Relaxed surfaces of LaNiAsO (P4/nmm)

Miller indices refer to the conventional cell with roughly a = 4.2 Å, c = 8.0 Å. A slab's termination, or an adsorbate's site, needn't be the most stable one. Unless it was free, the lattice is the bulk crystal's, which may come from another functional.

A (102) slab (6 As, 6 La, 6 Ni and 6 O atoms), relaxed in RPBE:
24
Lattice="4.1611 0 0 0 11.8239 0 0 0 23.0296" pbc="T T F"
O 1.003 3.787 8.005
Ni 1.225 9.64 8.211
As 3.295 10.605 8.295
La 1.014 1.485 8.589
As 1.26 7.367 8.696
La 3.091 4.604 8.765
Ni 3.35 8.37 9.128
O 3.083 2.31 9.344
O 1.016 0.829 10.818
Ni 0.68 6.59 10.931
As 2.786 7.578 11.337
La 1.001 10.28 11.267
La 3.081 1.645 11.75
As 0.704 4.347 11.681
Ni 2.759 5.335 12.083
O 3.096 11.096 12.198
O 1.001 9.615 13.672
Ni 1.27 3.554 13.887
As 3.34 4.559 14.316
La 1.009 7.322 14.252
La 3.093 10.442 14.428
As 1.214 1.32 14.723
Ni 3.305 2.284 14.804
O 3.082 8.14 15.012

A (102) slab with H added as an adsorbate (12 As, 1 H, 12 La, 12 Ni and 12 O atoms), relaxed in RPBE with the first 24 atoms held:
49
Lattice="8.3223 0 0 0 11.8239 0 0 0 23.0296" pbc="T T F"
O 1.003 3.787 6.755
O 5.164 3.787 6.755
Ni 1.225 9.64 6.961
Ni 5.386 9.64 6.961
As 3.295 10.605 7.045
As 7.456 10.605 7.045
La 1.014 1.485 7.339
La 5.175 1.485 7.339
As 1.26 7.367 7.446
As 5.421 7.367 7.446
La 3.091 4.604 7.515
La 7.252 4.604 7.515
Ni 3.35 8.37 7.878
Ni 7.512 8.37 7.878
O 3.083 2.31 8.094
O 7.244 2.31 8.094
O 1.016 0.829 9.568
O 5.177 0.829 9.568
Ni 0.68 6.59 9.681
Ni 4.841 6.59 9.681
La 1.001 10.28 10.017
La 5.162 10.28 10.017
As 0.704 4.347 10.431
As 4.865 4.347 10.431
As 2.796 7.591 10.112
As 6.955 7.583 10.129
La 3.076 1.654 10.503
La 7.236 1.674 10.497
Ni 2.763 5.336 10.83
Ni 6.923 5.341 10.867
O 3.088 11.077 10.967
O 7.25 11.108 10.962
O 0.932 9.577 12.469
O 5.19 9.59 12.475
Ni 1.191 3.56 12.665
Ni 5.368 3.58 12.665
La 1.086 7.239 12.873
La 5.031 7.244 12.866
As 3.262 4.561 13.104
As 7.437 4.588 13.141
La 3.073 10.442 13.167
La 7.239 10.574 13.164
As 1.144 1.292 13.442
As 5.31 1.311 13.437
Ni 3.234 2.273 13.552
Ni 7.398 2.283 13.553
O 3.055 8.078 13.699
O 7.201 8.112 14.11
H 7.219 7.827 15.038

A (102) slab with H added as an adsorbate (12 As, 1 H, 12 La, 12 Ni and 12 O atoms), relaxed in RPBE with the first 24 atoms held:
49
Lattice="8.3223 0 0 0 11.8239 0 0 0 23.0296" pbc="T T F"
O 1.003 3.787 6.755
O 5.164 3.787 6.755
Ni 1.225 9.64 6.961
Ni 5.386 9.64 6.961
As 3.295 10.605 7.045
As 7.456 10.605 7.045
La 1.014 1.485 7.339
La 5.175 1.485 7.339
As 1.26 7.367 7.446
As 5.421 7.367 7.446
La 3.091 4.604 7.515
La 7.252 4.604 7.515
Ni 3.35 8.37 7.878
Ni 7.512 8.37 7.878
O 3.083 2.31 8.094
O 7.244 2.31 8.094
O 1.016 0.829 9.568
O 5.177 0.829 9.568
Ni 0.68 6.59 9.681
Ni 4.841 6.59 9.681
La 1.001 10.28 10.017
La 5.162 10.28 10.017
As 0.704 4.347 10.431
As 4.865 4.347 10.431
As 2.785 7.574 10.089
As 6.947 7.585 10.089
La 3.105 1.656 10.489
La 7.223 1.65 10.486
Ni 6.922 5.342 10.829
Ni 2.761 5.332 10.852
O 3.076 11.119 10.977
O 7.274 11.093 10.951
O 1.007 9.645 12.444
O 5.164 9.598 12.409
Ni 5.457 3.583 12.62
Ni 1.307 3.571 12.658
La 1.016 7.322 12.998
La 5.176 7.299 12.991
As 7.534 4.547 13.054
As 3.371 4.564 13.088
La 3.112 10.427 13.192
La 7.243 10.427 13.181
As 5.407 1.285 13.344
Ni 7.5 2.261 13.44
Ni 3.344 2.271 13.464
O 3.086 8.135 13.762
O 7.244 8.125 13.757
As 1.252 1.375 13.949
H 1.254 1.691 15.468

A (102) slab with H added as an adsorbate (12 As, 1 H, 12 La, 12 Ni and 12 O atoms), relaxed in RPBE with the first 24 atoms held:
49
Lattice="8.3223 0 0 0 11.8239 0 0 0 23.0296" pbc="T T F"
O 1.003 3.787 6.755
O 5.164 3.787 6.755
Ni 1.225 9.64 6.961
Ni 5.386 9.64 6.961
As 3.295 10.605 7.045
As 7.456 10.605 7.045
La 1.014 1.485 7.339
La 5.175 1.485 7.339
As 1.26 7.367 7.446
As 5.421 7.367 7.446
La 3.091 4.604 7.515
La 7.252 4.604 7.515
Ni 3.35 8.37 7.878
Ni 7.512 8.37 7.878
O 3.083 2.31 8.094
O 7.244 2.31 8.094
O 1.016 0.829 9.568
O 5.177 0.829 9.568
Ni 0.68 6.59 9.681
Ni 4.841 6.59 9.681
La 1.001 10.28 10.017
La 5.162 10.28 10.017
As 0.704 4.347 10.431
As 4.865 4.347 10.431
As 2.786 7.561 10.098
As 6.949 7.593 10.092
La 7.239 1.647 10.483
La 3.081 1.65 10.501
Ni 6.931 5.343 10.796
Ni 2.757 5.327 10.875
O 3.091 11.095 10.948
O 7.252 11.1 10.954
O 0.995 9.611 12.424
O 5.146 9.616 12.425
Ni 1.243 3.56 12.652
Ni 5.344 3.564 12.674
As 7.441 4.553 13.023
La 1.01 7.323 13.01
La 5.138 7.32 13.003
As 3.283 4.556 13.159
La 7.24 10.422 13.179
La 3.08 10.464 13.187
As 1.115 1.307 13.32
As 5.353 1.324 13.372
Ni 7.414 2.318 13.577
Ni 3.219 2.195 13.748
O 7.227 8.127 13.756
O 3.067 8.161 13.771
H 3.161 1.059 14.751

A (102) slab (12 As, 12 La, 12 Ni and 12 O atoms), relaxed in RPBE with the first 24 atoms held:
48
Lattice="8.3223 0 0 0 11.8239 0 0 0 23.0296" pbc="T T F"
O 1.003 3.787 6.755
O 5.164 3.787 6.755
Ni 1.225 9.64 6.961
Ni 5.386 9.64 6.961
As 3.295 10.605 7.045
As 7.456 10.605 7.045
La 1.014 1.485 7.339
La 5.175 1.485 7.339
As 1.26 7.367 7.446
As 5.421 7.367 7.446
La 3.091 4.604 7.515
La 7.252 4.604 7.515
Ni 3.35 8.37 7.878
Ni 7.512 8.37 7.878
O 3.083 2.31 8.094
O 7.244 2.31 8.094
O 1.016 0.829 9.568
O 5.177 0.829 9.568
Ni 0.68 6.59 9.681
Ni 4.841 6.59 9.681
La 1.001 10.28 10.017
La 5.162 10.28 10.017
As 0.704 4.347 10.431
As 4.865 4.347 10.431
As 2.786 7.577 10.089
As 6.947 7.577 10.09
La 3.082 1.643 10.501
La 7.243 1.644 10.502
Ni 2.76 5.334 10.834
Ni 6.921 5.334 10.835
O 3.096 11.094 10.948
O 7.257 11.094 10.947
O 1.002 9.621 12.425
O 5.163 9.621 12.425
Ni 1.272 3.567 12.64
Ni 5.434 3.567 12.64
La 1.012 7.327 13.003
La 5.173 7.327 13.003
As 3.343 4.564 13.073
As 7.504 4.565 13.073
La 3.094 10.447 13.178
La 7.255 10.447 13.179
As 1.216 1.327 13.462
As 5.377 1.327 13.462
Ni 3.307 2.291 13.553
Ni 7.468 2.292 13.554
O 3.082 8.143 13.762
O 7.244 8.145 13.763

A (102) slab with S added as an adsorbate (12 As, 12 La, 12 Ni, 12 O and 1 S atoms), relaxed in RPBE with the first 24 atoms held:
49
Lattice="8.3223 0 0 0 11.8239 0 0 0 23.0296" pbc="T T F"
O 1.003 3.787 6.755
O 5.164 3.787 6.755
Ni 1.225 9.64 6.961
Ni 5.386 9.64 6.961
As 3.295 10.605 7.045
As 7.456 10.605 7.045
La 1.014 1.485 7.339
La 5.175 1.485 7.339
As 1.26 7.367 7.446
As 5.421 7.367 7.446
La 3.091 4.604 7.515
La 7.252 4.604 7.515
Ni 3.35 8.37 7.878
Ni 7.512 8.37 7.878
O 3.083 2.31 8.094
O 7.244 2.31 8.094
O 1.016 0.829 9.568
O 5.177 0.829 9.568
Ni 0.68 6.59 9.681
Ni 4.841 6.59 9.681
La 1.001 10.28 10.017
La 5.162 10.28 10.017
As 0.704 4.347 10.431
As 4.865 4.347 10.431
As 2.786 7.585 10.076
As 6.948 7.568 10.087
La 3.093 1.634 10.479
La 7.245 1.634 10.511
Ni 2.769 5.347 10.832
Ni 6.918 5.329 10.847
O 7.253 11.099 10.934
O 3.094 11.096 10.954
O 0.998 9.598 12.411
O 5.137 9.601 12.427
Ni 5.412 3.543 12.641
Ni 1.232 3.644 12.651
La 0.989 7.312 13.009
La 5.17 7.319 13.002
As 7.453 4.538 13.123
As 3.32 4.597 13.061
La 3.08 10.41 13.192
La 7.257 10.433 13.212
As 5.274 1.304 13.338
As 1.224 1.36 13.254
Ni 3.268 2.342 13.502
Ni 7.371 2.255 13.775
O 3.065 8.123 13.762
O 7.235 8.117 13.757
S 0 0.696 15.139

A (102) slab with S added as an adsorbate (12 As, 12 La, 12 Ni, 12 O and 1 S atoms), relaxed in RPBE with the first 24 atoms held:
49
Lattice="8.3223 0 0 0 11.8239 0 0 0 23.0296" pbc="T T F"
O 1.003 3.787 6.755
O 5.164 3.787 6.755
Ni 1.225 9.64 6.961
Ni 5.386 9.64 6.961
As 3.295 10.605 7.045
As 7.456 10.605 7.045
La 1.014 1.485 7.339
La 5.175 1.485 7.339
As 1.26 7.367 7.446
As 5.421 7.367 7.446
La 3.091 4.604 7.515
La 7.252 4.604 7.515
Ni 3.35 8.37 7.878
Ni 7.512 8.37 7.878
O 3.083 2.31 8.094
O 7.244 2.31 8.094
O 1.016 0.829 9.568
O 5.177 0.829 9.568
Ni 0.68 6.59 9.681
Ni 4.841 6.59 9.681
La 1.001 10.28 10.017
La 5.162 10.28 10.017
As 0.704 4.347 10.431
As 4.865 4.347 10.431
As 2.783 7.565 10.063
As 6.939 7.573 10.069
La 3.102 1.603 10.515
La 7.237 1.608 10.504
Ni 2.761 5.338 10.848
Ni 6.919 5.347 10.846
O 3.105 11.088 10.921
O 7.27 11.085 10.925
O 1.019 9.564 12.34
O 5.19 9.616 12.455
Ni 1.31 3.702 12.644
Ni 5.467 3.663 12.613
La 5.208 7.386 13.046
As 3.383 4.623 13.109
As 7.529 4.624 13.098
La 1.037 7.341 13.073
As 5.403 1.377 13.246
La 3.062 10.438 13.245
La 7.348 10.459 13.253
Ni 3.319 2.339 13.446
Ni 7.514 2.346 13.409
As 1.236 1.322 13.451
O 3.1 8.131 13.774
O 7.287 8.147 13.79
S 1.109 11.605 15.195
